Relaxed structures from a DFT study of a free-standing 0.63 nm diameter [110] nanowire of Nb (Im-3m); 8 atoms per repeat

They can include metastable forms, forms that only their symmetry keeps from distorting, and reference structures, such as a clean host or a free molecule. Many lattices were held, and may come from another functional.

A wire (8 Nb atoms), relaxed in PBEsol:
8
Lattice="4.695 0 0 0 16.5 0 0 -8.25 14.2894" pbc="T F F"
Nb 2.348 3.409 5.838
Nb 0 4.841 5.838
Nb 0 2.018 6.376
Nb 2.348 6.232 6.376
Nb 2.348 2.018 7.913
Nb 0 6.232 7.913
Nb 0 3.409 8.452
Nb 2.348 4.841 8.452

A wire (8 Nb atoms), relaxed in r2SCAN:
8
Lattice="4.695 0 0 0 16.5 0 0 -8.25 14.2894" pbc="T F F"
Nb 2.347 3.372 5.928
Nb 0 4.876 5.925
Nb 0 1.864 6.346
Nb 2.347 6.384 6.342
Nb 2.347 1.866 7.948
Nb 0 6.386 7.943
Nb 0 3.374 8.363
Nb 2.347 4.878 8.363
